Relaxed structures from a DFT study of cyclo[CH(SiH3)CHCHCHCH] adsorbed on Ni/Si-terminated NiSi(111)

They can include metastable forms and reference structures, such as a clean host or a free molecule. Learned potentials proposed many of the starting structures, and made any amorphous part.

A slab (C5H8Ni42Si49), relaxed in rev-vdW-DF2 with the first 51 atoms held:
104
Lattice="12.2077 0 0 -3.6401 9.4845 0 0 0 27.5" pbc="T T F"
Si 10.925 0.632 6
Si 5.643 3.794 6
Si 0.36 6.955 6
Ni 10.224 2.833 6.214
Ni 4.942 5.995 6.214
Ni -0.341 9.156 6.214
Si 5.426 0.475 6.349
Si 0.144 3.637 6.349
Si 7.069 6.798 6.349
Si 1.746 1.488 6.425
Si 8.671 4.65 6.425
Si 3.389 7.811 6.425
Ni 3.874 2.291 6.56
Ni -1.409 5.453 6.56
Ni 5.516 8.614 6.56
Si 8.455 1.331 6.774
Si 3.172 4.492 6.774
Si -2.11 7.654 6.774
Ni 6.365 2.25 7.511
Ni 1.083 5.412 7.511
Ni 8.008 8.573 7.511
Ni -0.119 1.743 7.78
Ni 6.806 4.905 7.78
Ni 1.523 8.066 7.78
Si 9.998 2.662 8.517
Si 4.716 5.824 8.517
Si -0.567 8.985 8.517
Ni 2.372 1.702 8.731
Ni 9.297 4.863 8.731
Ni 4.015 8.025 8.731
Si 6.102 0.357 8.942
Si 4.499 2.505 8.866
Si 0.82 3.518 8.942
Si -0.783 5.667 8.866
Si 7.745 6.68 8.942
Si 6.142 8.828 8.866
Ni 8.229 1.16 9.077
Ni 2.947 4.321 9.077
Ni -2.336 7.483 9.077
Si 0.603 0.2 9.291
Si 7.528 3.361 9.291
Si 2.246 6.522 9.291
Ni 10.721 1.119 10.028
Ni 5.438 4.28 10.028
Ni 0.156 7.441 10.028
Ni 4.236 0.612 10.296
Ni -1.046 3.773 10.296
Ni 5.879 6.934 10.296
Si 2.147 1.531 11.033
Si 9.072 4.692 11.033
Si 3.789 7.854 11.033
Ni 6.73 0.567 11.22
Ni 1.436 3.731 11.232
Ni 8.364 6.88 11.244
Si 8.852 1.366 11.409
Si 3.579 4.504 11.414
Si -1.706 7.674 11.414
Si 6.809 8.695 11.44
Si 5.183 2.367 11.49
Si -0.107 5.543 11.462
Ni 0.387 0.009 11.564
Ni 7.32 3.185 11.591
Ni 2.027 6.335 11.573
Si -0.296 2.226 11.798
Si 6.583 5.395 11.78
Si 1.345 8.558 11.793
Ni 4.457 6.303 12.545
Ni -0.776 9.459 12.53
Ni 9.726 3.119 12.639
Ni 3.288 2.615 12.846
Ni -2.009 5.781 12.833
Ni 4.943 8.934 12.836
Si 6.581 0.317 13.63
Si 1.255 3.467 13.619
Si 8.167 6.541 13.634
Ni 7.415 8.795 13.638
Ni 5.776 2.564 13.702
Ni 0.442 5.709 13.675
Si 0.972 0.017 13.911
Si 2.567 6.404 13.939
Si 9.6 1.143 13.999
Ni -0.437 1.836 14.023
Si 4.169 4.395 14.037
Ni 6.316 5.101 13.956
Si -1.055 7.555 14.015
Ni 1.141 8.209 13.981
Si 7.885 3.489 14.069
Si 4.243 0.939 14.207
Si -1.109 4.133 14.232
Si 5.822 7.289 14.222
C 9.309 1.764 15.779
C 10.771 2.211 15.877
C 8.447 3.036 15.884
C 10.752 3.728 16.062
H 9.058 5.126 16.264
H 7.498 2.861 16.417
H 9.035 0.959 16.479
H 11.409 1.622 16.545
C 9.344 4.097 16.56
H -0.622 4.105 16.675
Si 9.221 3.999 18.451
H 9.591 2.624 18.903
H 7.824 4.293 18.888
H 10.159 4.98 19.077

A slab (C5H8Ni42Si49), relaxed in rev-vdW-DF2 with the first 51 atoms held:
104
Lattice="12.2077 0 0 -3.6401 9.4845 0 0 0 27.5" pbc="T T F"
Si 10.925 0.632 6
Si 5.643 3.794 6
Si 0.36 6.955 6
Ni 10.224 2.833 6.214
Ni 4.942 5.995 6.214
Ni -0.341 9.156 6.214
Si 5.426 0.475 6.349
Si 0.144 3.637 6.349
Si 7.069 6.798 6.349
Si 1.746 1.488 6.425
Si 8.671 4.65 6.425
Si 3.389 7.811 6.425
Ni 3.874 2.291 6.56
Ni -1.409 5.453 6.56
Ni 5.516 8.614 6.56
Si 8.455 1.331 6.774
Si 3.172 4.492 6.774
Si -2.11 7.654 6.774
Ni 6.365 2.25 7.511
Ni 1.083 5.412 7.511
Ni 8.008 8.573 7.511
Ni -0.119 1.743 7.78
Ni 6.806 4.905 7.78
Ni 1.523 8.066 7.78
Si 9.998 2.662 8.517
Si 4.716 5.824 8.517
Si -0.567 8.985 8.517
Ni 2.372 1.702 8.731
Ni 9.297 4.863 8.731
Ni 4.015 8.025 8.731
Si 6.102 0.357 8.942
Si 4.499 2.505 8.866
Si 0.82 3.518 8.942
Si -0.783 5.667 8.866
Si 7.745 6.68 8.942
Si 6.142 8.828 8.866
Ni 8.229 1.16 9.077
Ni 2.947 4.321 9.077
Ni -2.336 7.483 9.077
Si 0.603 0.2 9.291
Si 7.528 3.361 9.291
Si 2.246 6.522 9.291
Ni 10.721 1.119 10.028
Ni 5.438 4.28 10.028
Ni 0.156 7.441 10.028
Ni 4.236 0.612 10.296
Ni -1.046 3.773 10.296
Ni 5.879 6.934 10.296
Si 2.147 1.531 11.033
Si 9.072 4.692 11.033
Si 3.789 7.854 11.033
Ni 6.73 0.564 11.222
Ni 1.424 3.724 11.239
Ni 8.348 6.878 11.251
Si 8.861 1.375 11.408
Si 3.575 4.509 11.415
Si -1.713 7.661 11.403
Si 6.782 8.699 11.442
Si 5.158 2.36 11.515
Ni 7.294 3.155 11.521
Si -0.12 5.545 11.467
Ni -3.26 9.473 11.541
Ni 2.018 6.336 11.585
Si -0.318 2.21 11.84
Si 6.578 5.377 11.807
Si 1.347 8.556 11.791
Ni -0.764 9.451 12.492
Ni 4.462 6.317 12.557
Ni 9.73 3.113 12.715
Ni -2.025 5.798 12.841
Ni 3.264 2.624 12.871
Ni 4.928 8.992 12.877
Si 6.555 0.344 13.639
Si 1.231 3.51 13.603
Si 8.162 6.592 13.644
Ni 7.404 8.839 13.616
Ni 0.417 5.709 13.7
Ni 5.703 2.569 13.754
Si 7.76 3.48 13.776
Si -2.645 9.474 13.864
Si 4.147 4.422 14.043
Ni 6.304 5.146 14.025
Si 2.554 6.389 13.957
Si -1.048 7.571 14.023
Ni 1.149 8.207 13.982
Si 9.507 1.218 14.085
Ni -0.396 1.839 14.101
Si 4.182 0.914 14.25
Si 5.809 7.339 14.235
Si -1.173 4.186 14.285
H 8.567 3.549 15.942
C 9.56 1.56 16.003
C 11.054 1.33 16.123
C 10.777 3.708 16.135
C -0.465 2.535 16.178
H 11.482 0.357 16.36
C 9.412 3.035 16.448
H 0.579 2.638 16.475
H 8.941 0.842 16.564
H -1.165 4.531 16.816
Si 9.022 3.147 18.303
H 7.731 2.451 18.583
H 8.927 4.582 18.703
H 10.114 2.493 19.084

A slab (C5H8Ni42Si49), relaxed in rev-vdW-DF2 with the first 51 atoms held:
104
Lattice="12.2077 0 0 -3.6401 9.4845 0 0 0 27.5" pbc="T T F"
Si 10.925 0.632 6
Si 5.643 3.794 6
Si 0.36 6.955 6
Ni 10.224 2.833 6.214
Ni 4.942 5.995 6.214
Ni -0.341 9.156 6.214
Si 5.426 0.475 6.349
Si 0.144 3.637 6.349
Si 7.069 6.798 6.349
Si 1.746 1.488 6.425
Si 8.671 4.65 6.425
Si 3.389 7.811 6.425
Ni 3.874 2.291 6.56
Ni -1.409 5.453 6.56
Ni 5.516 8.614 6.56
Si 8.455 1.331 6.774
Si 3.172 4.492 6.774
Si -2.11 7.654 6.774
Ni 6.365 2.25 7.511
Ni 1.083 5.412 7.511
Ni 8.008 8.573 7.511
Ni -0.119 1.743 7.78
Ni 6.806 4.905 7.78
Ni 1.523 8.066 7.78
Si 9.998 2.662 8.517
Si 4.716 5.824 8.517
Si -0.567 8.985 8.517
Ni 2.372 1.702 8.731
Ni 9.297 4.863 8.731
Ni 4.015 8.025 8.731
Si 6.102 0.357 8.942
Si 4.499 2.505 8.866
Si 0.82 3.518 8.942
Si -0.783 5.667 8.866
Si 7.745 6.68 8.942
Si 6.142 8.828 8.866
Ni 8.229 1.16 9.077
Ni 2.947 4.321 9.077
Ni -2.336 7.483 9.077
Si 0.603 0.2 9.291
Si 7.528 3.361 9.291
Si 2.246 6.522 9.291
Ni 10.721 1.119 10.028
Ni 5.438 4.28 10.028
Ni 0.156 7.441 10.028
Ni 4.236 0.612 10.296
Ni -1.046 3.773 10.296
Ni 5.879 6.934 10.296
Si 2.147 1.531 11.033
Si 9.072 4.692 11.033
Si 3.789 7.854 11.033
Ni 6.729 0.565 11.222
Ni 1.435 3.735 11.238
Ni 8.36 6.873 11.245
Si 8.861 1.356 11.422
Si 3.581 4.509 11.417
Si -1.705 7.659 11.417
Si 5.171 2.363 11.503
Ni 7.31 3.155 11.536
Si -0.114 5.542 11.481
Si 6.799 8.695 11.46
Ni 2.021 6.335 11.586
Ni -3.245 9.479 11.562
Si -0.296 2.22 11.73
Si 6.577 5.381 11.792
Si 1.345 8.558 11.794
Ni -0.769 9.456 12.525
Ni 4.46 6.313 12.557
Ni 9.725 3.095 12.707
Ni 3.287 2.618 12.864
Ni -2.009 5.765 12.861
Ni 4.938 8.973 12.881
Si 6.582 0.348 13.638
Si 1.264 3.488 13.64
Si 8.166 6.572 13.63
Ni 5.751 2.578 13.733
Ni 0.423 5.688 13.717
Ni 7.413 8.818 13.655
Si 7.822 3.521 13.842
Ni -0.381 1.803 13.871
Si -2.659 9.436 13.934
Ni 6.303 5.135 13.994
Si 2.557 6.385 13.957
Si -1.035 7.548 14.018
Ni 1.159 8.207 13.985
Si 9.592 1.149 14.109
Si 4.155 4.412 14.05
Si 4.222 0.925 14.239
Si 5.813 7.319 14.248
Si -1.116 4.08 14.28
C 9.399 1.605 16.036
H -0.582 1.779 15.976
C 10.572 3.746 16.162
C 8.449 2.733 16.262
C 9.108 3.929 16.33
H 7.377 2.601 16.41
H 9.12 0.67 16.55
C 10.749 2.232 16.496
H 8.628 4.9 16.464
H -1.03 4.434 16.774
Si 11.079 1.938 18.344
H 11.168 0.468 18.592
H 0.161 2.592 18.717
H 9.977 2.514 19.169

A slab (C5H8Ni42Si49), relaxed in rev-vdW-DF2 with the first 51 atoms held:
104
Lattice="12.2077 0 0 -3.6401 9.4845 0 0 0 27.5" pbc="T T F"
Si 10.925 0.632 6
Si 5.643 3.794 6
Si 0.36 6.955 6
Ni 10.224 2.833 6.214
Ni 4.942 5.995 6.214
Ni -0.341 9.156 6.214
Si 5.426 0.475 6.349
Si 0.144 3.637 6.349
Si 7.069 6.798 6.349
Si 1.746 1.488 6.425
Si 8.671 4.65 6.425
Si 3.389 7.811 6.425
Ni 3.874 2.291 6.56
Ni -1.409 5.453 6.56
Ni 5.516 8.614 6.56
Si 8.455 1.331 6.774
Si 3.172 4.492 6.774
Si -2.11 7.654 6.774
Ni 6.365 2.25 7.511
Ni 1.083 5.412 7.511
Ni 8.008 8.573 7.511
Ni -0.119 1.743 7.78
Ni 6.806 4.905 7.78
Ni 1.523 8.066 7.78
Si 9.998 2.662 8.517
Si 4.716 5.824 8.517
Si -0.567 8.985 8.517
Ni 2.372 1.702 8.731
Ni 9.297 4.863 8.731
Ni 4.015 8.025 8.731
Si 6.102 0.357 8.942
Si 4.499 2.505 8.866
Si 0.82 3.518 8.942
Si -0.783 5.667 8.866
Si 7.745 6.68 8.942
Si 6.142 8.828 8.866
Ni 8.229 1.16 9.077
Ni 2.947 4.321 9.077
Ni -2.336 7.483 9.077
Si 0.603 0.2 9.291
Si 7.528 3.361 9.291
Si 2.246 6.522 9.291
Ni 10.721 1.119 10.028
Ni 5.438 4.28 10.028
Ni 0.156 7.441 10.028
Ni 4.236 0.612 10.296
Ni -1.046 3.773 10.296
Ni 5.879 6.934 10.296
Si 2.147 1.531 11.033
Si 9.072 4.692 11.033
Si 3.789 7.854 11.033
Ni 6.722 0.56 11.244
Ni 1.442 3.728 11.222
Ni 8.357 6.892 11.249
Si 8.865 1.357 11.411
Si 5.17 2.375 11.427
Si 3.562 4.522 11.393
Si -1.705 7.661 11.418
Si -0.098 5.526 11.516
Si 6.817 8.704 11.461
Ni 0.382 0.01 11.579
Ni 7.318 3.163 11.553
Ni 2.035 6.348 11.586
Si -0.3 2.235 11.793
Si 6.633 5.382 11.824
Si 1.298 8.554 11.783
Ni 9.79 3.145 12.541
Ni -0.825 9.462 12.55
Ni 4.46 6.271 12.582
Ni 3.302 2.602 12.825
Ni 4.91 8.943 12.809
Ni -1.992 5.782 12.869
Si 6.533 0.223 13.63
Ni 5.777 2.474 13.615
Si 1.311 3.47 13.639
Si 8.147 6.618 13.647
Ni 0.546 5.735 13.739
Ni 7.343 8.848 13.687
Si 0.906 0.061 13.944
Si 7.891 3.215 13.897
Si 9.503 1.231 14.007
Ni -0.504 1.883 13.979
Si 4.296 4.31 13.958
Si -1.105 7.562 14.043
Ni 1.042 8.269 13.967
Ni 6.459 5.014 14.081
Si 2.676 6.727 14.078
Si 4.184 0.971 14.22
Si -1.015 4.109 14.206
Si 5.731 7.304 14.244
C 4.026 4.904 15.742
C 3.6 6.397 15.768
C 5.546 4.903 16.008
C 4.922 7.181 15.981
H 3.408 4.26 16.387
H 4.773 8.17 16.442
H 5.925 3.978 16.458
H 2.88 6.602 16.578
H 6.894 6.507 16.707
C 5.831 6.204 16.754
Si 5.403 6.051 18.605
H 3.988 5.612 18.788
H 6.304 5.044 19.24
H 5.592 7.372 19.278

A slab (C5H8Ni42Si49), relaxed in rev-vdW-DF2 with the first 51 atoms held:
104
Lattice="12.2077 0 0 -3.6401 9.4845 0 0 0 27.5" pbc="T T F"
Si 10.925 0.632 6
Si 5.643 3.794 6
Si 0.36 6.955 6
Ni 10.224 2.833 6.214
Ni 4.942 5.995 6.214
Ni -0.341 9.156 6.214
Si 5.426 0.475 6.349
Si 0.144 3.637 6.349
Si 7.069 6.798 6.349
Si 1.746 1.488 6.425
Si 8.671 4.65 6.425
Si 3.389 7.811 6.425
Ni 3.874 2.291 6.56
Ni -1.409 5.453 6.56
Ni 5.516 8.614 6.56
Si 8.455 1.331 6.774
Si 3.172 4.492 6.774
Si -2.11 7.654 6.774
Ni 6.365 2.25 7.511
Ni 1.083 5.412 7.511
Ni 8.008 8.573 7.511
Ni -0.119 1.743 7.78
Ni 6.806 4.905 7.78
Ni 1.523 8.066 7.78
Si 9.998 2.662 8.517
Si 4.716 5.824 8.517
Si -0.567 8.985 8.517
Ni 2.372 1.702 8.731
Ni 9.297 4.863 8.731
Ni 4.015 8.025 8.731
Si 6.102 0.357 8.942
Si 4.499 2.505 8.866
Si 0.82 3.518 8.942
Si -0.783 5.667 8.866
Si 7.745 6.68 8.942
Si 6.142 8.828 8.866
Ni 8.229 1.16 9.077
Ni 2.947 4.321 9.077
Ni -2.336 7.483 9.077
Si 0.603 0.2 9.291
Si 7.528 3.361 9.291
Si 2.246 6.522 9.291
Ni 10.721 1.119 10.028
Ni 5.438 4.28 10.028
Ni 0.156 7.441 10.028
Ni 4.236 0.612 10.296
Ni -1.046 3.773 10.296
Ni 5.879 6.934 10.296
Si 2.147 1.531 11.033
Si 9.072 4.692 11.033
Si 3.789 7.854 11.033
Ni 6.724 0.567 11.212
Ni 1.437 3.732 11.236
Ni 8.365 6.883 11.251
Si 8.849 1.35 11.417
Si 3.579 4.503 11.415
Si -1.7 7.684 11.413
Si 6.813 8.696 11.431
Si 5.189 2.364 11.514
Si -0.107 5.542 11.465
Ni 0.392 0.008 11.562
Ni 7.324 3.184 11.588
Ni 2.024 6.334 11.58
Si -0.295 2.225 11.811
Si 6.58 5.391 11.786
Si 1.34 8.559 11.792
Ni 9.741 3.104 12.59
Ni 4.459 6.3 12.552
Ni -0.78 9.471 12.551
Ni -2.016 5.784 12.816
Ni 4.946 8.92 12.823
Ni 3.294 2.622 12.862
Si 6.589 0.307 13.614
Si 1.237 3.473 13.622
Si 8.174 6.548 13.638
Ni 7.418 8.791 13.626
Ni 5.832 2.576 13.734
Ni 0.422 5.697 13.696
Si 0.958 0.048 13.919
Si 2.554 6.394 13.947
Si 9.591 1.12 14.003
Si 4.183 4.398 14.041
Ni 6.332 5.104 13.974
Si -1.063 7.56 14.013
Ni 1.138 8.211 13.979
Ni -0.447 1.867 14.063
Si 7.969 3.57 14.08
Si 4.271 0.956 14.209
Si -1.173 4.146 14.22
Si 5.82 7.293 14.23
C 9.005 1.595 15.793
C 8.882 3.142 15.767
C 10.351 3.642 15.913
C 11.207 2.365 16.05
H 8.087 1.08 16.108
H 10.639 0.278 16.463
C 10.269 1.309 16.621
H -0.038 2.512 16.558
H 8.256 3.528 16.589
H 10.461 4.381 16.722
Si 10.013 1.49 18.501
H 9.523 2.856 18.854
H 9.014 0.482 18.968
H 11.313 1.253 19.197
